Relaxed crystal structures

ZnSnWSe5 (P3m1), relaxed in r2SCAN+rVV10:
{"group": "P3m1", "cell": {"a": 3.627, "c": 16.345}, "sites": [["Zn", "1a", 0, 0, 0], ["Sn", "1b", "1/3", "2/3", 0.2586], ["W", "1c", "2/3", "1/3", 0.648], ["Se", "1a", 0, 0, 0.1556], ["Se", "1a", 0, 0, 0.5524], ["Se", "1a", 0, 0, 0.7438], ["Se", "1c", "2/3", "1/3", 0.3578], ["Se", "1c", "2/3", "1/3", 0.937]]}

ZnSnWSe5 (C2), relaxed in r2SCAN+rVV10:
{"group": "C2", "cell": {"a": 6.689, "b": 11.604, "c": 20.149, "beta": 93.17}, "sites": [["Zn", "4c", 0.2145, 0, 0.1922], ["Zn", "4c", 0.2146, 0.3429, 0.1924], ["Sn", "2a", 0, 0.4953, 0], ["Sn", "2a", 0, 0.8474, 0], ["Sn", "4c", 0.2042, 0.6714, 0.1928], ["W", "2b", 0, 0.0865, 0.5], ["W", "2b", 0, 0.5883, 0.5], ["W", "4c", 0.2491, 0.3371, 0.5001], ["Se", "4c", 0.0132, 0.4219, 0.5818], ["Se", "4c", 0.0133, 0.9194, 0.5818], ["Se", "4c", 0.1067, 0.0027, 0.7542], ["Se", "4c", 0.1071, 0.3404, 0.7542], ["Se", "4c", 0.1292, 0.6713, 0.7551], ["Se", "4c", 0.1817, 0.014, 0.0724], ["Se", "4c", 0.1818, 0.329, 0.0725], ["Se", "4c", 0.2109, 0.6714, 0.0666], ["Se", "4c", 0.2348, 0.1706, 0.4182], ["Se", "4c", 0.2371, 0.6706, 0.4177]]}

ZnSnWSe5 (P-1), relaxed in r2SCAN+rVV10:
{"group": "P-1", "cell": {"a": 6.67, "b": 6.673, "c": 39.588, "alpha": 88.52, "beta": 88.12, "gamma": 119.99}, "sites": [["Zn", "2i", 0.0154, 0.6598, 0.028], ["Zn", "2i", 0.3454, 0.3196, 0.0279], ["Se", "2i", 0.3789, -0.0144, 0.0405], ["Se", "2i", -0.0215, 0.2891, 0.0394], ["Se", "2i", 0.6752, 0.6825, 0.0394], ["Sn", "2i", 0.3092, -0.0353, 0.1043], ["Zn", "2i", -0.0287, 0.2986, 0.1009], ["Zn", "2i", 0.6384, 0.6332, 0.101], ["Se", "2i", 0.9503, -0.0433, 0.1287], ["Se", "2i", 0.6459, 0.307, 0.1293], ["Se", "2i", 0.2948, 0.6055, 0.1293], ["Se", "2i", 0.6016, -0.0714, 0.2083], ["Se", "2i", -0.0639, 0.598, 0.2083], ["Se", "2i", 0.2707, 0.2633, 0.2083], ["Sn", "2i", 0.255, -0.0833, 0.2481], ["Sn", "2i", -0.0781, 0.2502, 0.2476], ["Sn", "2i", 0.5884, 0.5834, 0.2481], ["Se", "2i", -0.0927, -0.0943, 0.2877], ["Se", "2i", 0.2385, 0.5679, 0.2877], ["Se", "2i", 0.5764, 0.2367, 0.2877], ["Se", "2i", 0.3768, 0.2083, 0.3756], ["Se", "2i", 0.8784, 0.2083, 0.3754], ["Se", "2i", 0.3799, 0.7098, 0.3756], ["Se", "2i", 0.8783, 0.7067, 0.3756], ["W", "2i", 0.1963, 0.3617, 0.4173], ["W", "2i", 0.6959, 0.36, 0.4173], ["W", "2i", 0.1966, 0.861, 0.4174], ["W", "2i", 0.6976, 0.8613, 0.4173], ["Se", "2i", 0.3475, 0.1804, 0.4592], ["Se", "2i", 0.8481, 0.1803, 0.4592], ["Se", "2i", 0.3489, 0.681, 0.4592], ["Se", "2i", 0.848, 0.6796, 0.4592]]}

ZnSnWSe5 (P1), relaxed in r2SCAN+rVV10:
{"group": "P1", "cell": {"a": 6.676, "b": 6.666, "c": 20.04, "alpha": 86.91, "beta": 91.45, "gamma": 120.06}, "sites": [["W", "1a", 0.05, 0.02, 0], ["W", "1a", 0.5495, 0.0215, -0.0002], ["W", "1a", 0.05, 0.52, 0], ["W", "1a", 0.5496, 0.5214, 0.0001], ["Se", "1a", 0.2159, 0.3397, 0.0829], ["Se", "1a", 0.7151, 0.3412, 0.0824], ["Se", "1a", 0.216, 0.839, 0.0824], ["Se", "1a", 0.7167, 0.8422, 0.0824], ["Se", "1a", 0.2171, 0.3663, 0.9175], ["Se", "1a", 0.7181, 0.3695, 0.9174], ["Se", "1a", 0.2169, 0.8672, 0.917], ["Se", "1a", 0.7163, 0.8685, 0.9175], ["Se", "1a", 0.2091, -0.024, 0.2547], ["Se", "1a", -0.1156, 0.3118, 0.255], ["Se", "1a", 0.546, 0.6374, 0.255], ["Sn", "1a", -0.125, -0.0375, 0.333], ["Sn", "1a", 0.218, 0.6341, 0.3327], ["Sn", "1a", 0.5454, 0.29, 0.3327], ["Se", "1a", 0.5447, -0.051, 0.4126], ["Se", "1a", -0.1207, 0.6161, 0.4117], ["Se", "1a", 0.2123, 0.2822, 0.4121], ["Zn", "1a", -0.1347, 0.5849, 0.5459], ["Zn", "1a", 0.2076, 0.2688, 0.5457], ["Se", "1a", 0.2393, -0.0762, 0.5648], ["Se", "1a", 0.8404, 0.2209, 0.5677], ["Se", "1a", 0.5428, 0.626, 0.5678], ["Sn", "1a", 0.2108, -0.0972, 0.6923], ["Zn", "1a", -0.1256, 0.2353, 0.6873], ["Zn", "1a", 0.5427, 0.5718, 0.6875], ["Se", "1a", 0.8656, -0.1056, 0.7439], ["Se", "1a", 0.5544, 0.2412, 0.7437], ["Se", "1a", 0.2071, 0.5472, 0.7436]]}

ZnSnWSe5 (C2), relaxed in r2SCAN+rVV10:
{"group": "C2", "cell": {"a": 6.657, "b": 11.52, "c": 19.831, "beta": 96.85}, "sites": [["Zn", "4c", 0.1013, 0, 0.2734], ["Zn", "4c", 0.1798, 0.0006, 0.4446], ["Sn", "4c", 0.1203, 0.3302, 0.3396], ["Sn", "4c", 0.1205, 0.6703, 0.3406], ["W", "2a", 0, 0.0217, 0], ["W", "2a", 0, 0.5217, 0], ["W", "4c", 0.2492, 0.7712, 0], ["Se", "4c", 0.03, 0.6879, 0.0844], ["Se", "4c", 0.0308, 0.1884, 0.084], ["Se", "4c", 0.0479, 0.5012, 0.7408], ["Se", "4c", 0.0852, 0.8238, 0.743], ["Se", "4c", 0.0874, 0.1755, 0.7427], ["Se", "4c", 0.1619, 0.3187, 0.5763], ["Se", "4c", 0.1632, 0.683, 0.5759], ["Se", "4c", 0.1906, 0, 0.5761], ["Se", "4c", 0.2203, 0.9385, 0.9159], ["Se", "4c", 0.2209, 0.4378, 0.9161]]}

ZnSnWSe5 (P1), relaxed in r2SCAN+rVV10:
{"group": "P1", "cell": {"a": 6.682, "b": 6.685, "c": 39.529, "alpha": 91.61, "beta": 91.6, "gamma": 119.99}, "sites": [["W", "1a", 0.1667, 0.3333, 0.0824], ["W", "1a", 0.6676, 0.3335, 0.0824], ["W", "1a", 0.1664, 0.834, 0.0824], ["W", "1a", 0.666, 0.8322, 0.0824], ["Se", "1a", 0.3202, 0.1534, 0.0406], ["Se", "1a", 0.8194, 0.1519, 0.0406], ["Se", "1a", 0.3188, 0.6528, 0.0406], ["Se", "1a", 0.8195, 0.6527, 0.0406], ["Se", "1a", 0.3487, 0.182, 0.1242], ["Se", "1a", 0.8471, 0.1788, 0.1242], ["Se", "1a", 0.3457, 0.6806, 0.1242], ["Se", "1a", 0.8472, 0.6804, 0.1244], ["W", "1a", 0.2794, 0.1128, 0.9168], ["W", "1a", 0.7789, 0.111, 0.9168], ["W", "1a", 0.2776, 0.6115, 0.9168], ["W", "1a", 0.7787, 0.6118, 0.9169], ["Se", "1a", 0.1258, 0.2923, 0.9587], ["Se", "1a", 0.6265, 0.2923, 0.9587], ["Se", "1a", 0.1259, 0.7931, 0.9587], ["Se", "1a", 0.625, 0.7916, 0.9587], ["Se", "1a", 0.098, 0.2645, 0.8749], ["Se", "1a", 0.5999, 0.2646, 0.8751], ["Se", "1a", 0.0983, 0.7663, 0.8751], ["Se", "1a", 0.5965, 0.763, 0.8751], ["Se", "1a", 0.2083, 0.0321, 0.2121], ["Se", "1a", -0.1236, 0.3702, 0.2122], ["Se", "1a", 0.5457, 0.7015, 0.2121], ["Sn", "1a", 0.5565, 0.0477, 0.2518], ["Sn", "1a", -0.1099, 0.7146, 0.2523], ["Sn", "1a", 0.2233, 0.3811, 0.2517], ["Se", "1a", -0.0963, 0.0624, 0.2914], ["Se", "1a", 0.2373, 0.7272, 0.2915], ["Se", "1a", 0.5681, 0.3932, 0.2915], ["Se", "1a", 0.2449, 0.0863, 0.3708], ["Se", "1a", -0.0581, 0.428, 0.3699], ["Se", "1a", 0.6018, 0.7459, 0.3697], ["Sn", "1a", 0.5993, 0.095, 0.3961], ["Zn", "1a", -0.0629, 0.7519, 0.3982], ["Zn", "1a", 0.282, 0.4403, 0.3978], ["Se", "1a", 0.6515, 0.1169, 0.4605], ["Se", "1a", -0.0431, 0.7998, 0.4589], ["Se", "1a", 0.2748, 0.4338, 0.4585], ["Sn", "1a", 0.2895, 0.7844, 0.4953], ["Sn", "1a", 0.632, 0.472, 0.4955], ["Se", "1a", 0.2949, 0.1403, 0.5307], ["Se", "1a", -0.0308, 0.4513, 0.5312], ["Se", "1a", 0.6562, 0.8278, 0.532], ["Zn", "1a", 0.3083, 0.1761, 0.5907], ["Zn", "1a", 0.014, 0.515, 0.591], ["Zn", "1a", 0.6158, 0.7771, 0.5911], ["Se", "1a", 0.6571, 0.163, 0.6113], ["Se", "1a", -0.0129, 0.8367, 0.6146], ["Se", "1a", 0.3143, 0.4914, 0.6213], ["Sn", "1a", 0.6801, 0.1939, 0.6754], ["Zn", "1a", 0.0209, 0.8511, 0.675], ["Se", "1a", 0.0714, 0.2317, 0.6956], ["Se", "1a", 0.3531, 0.8325, 0.6985], ["Se", "1a", 0.6719, 0.5468, 0.6987], ["Sn", "1a", 0.0506, 0.2187, 0.7611], ["Zn", "1a", 0.3854, 0.8928, 0.7597], ["Zn", "1a", 0.7226, 0.5518, 0.7599], ["Se", "1a", 0.405, 0.2311, 0.7876], ["Se", "1a", 0.0638, 0.5743, 0.7873], ["Se", "1a", 0.7148, 0.8833, 0.7868]]}

ZnSnWSe5 (P3), relaxed in r2SCAN+rVV10:
{"group": "P3", "cell": {"a": 6.689, "c": 19.974}, "sites": [["Zn", "1a", 0, 0, 0], ["Zn", "3d", 0.3658, 0.0473, 0.0959], ["Sn", "1a", 0, 0, 0.7288], ["Sn", "1b", "1/3", "2/3", 0.729], ["Sn", "1b", "1/3", "2/3", 0.989], ["Sn", "1c", "2/3", "1/3", 0.7297], ["W", "1a", 0, 0, 0.3949], ["W", "3d", -0.0001, 0.4991, 0.3942], ["Se", "1a", 0, 0, 0.1312], ["Se", "1b", "1/3", "2/3", 0.1201], ["Se", "1b", "1/3", "2/3", 0.3115], ["Se", "1b", "1/3", "2/3", 0.4769], ["Se", "1c", "2/3", "1/3", 0.1599], ["Se", "3d", 0.0002, 0.3346, 0.6509], ["Se", "3d", 0.0013, 0.6682, 0.8077], ["Se", "3d", 0.3314, 0.1664, 0.3119], ["Se", "3d", 0.3343, 0.1687, 0.4769], ["Se", "3d", 0.3715, 0.0536, 0.9661]]}
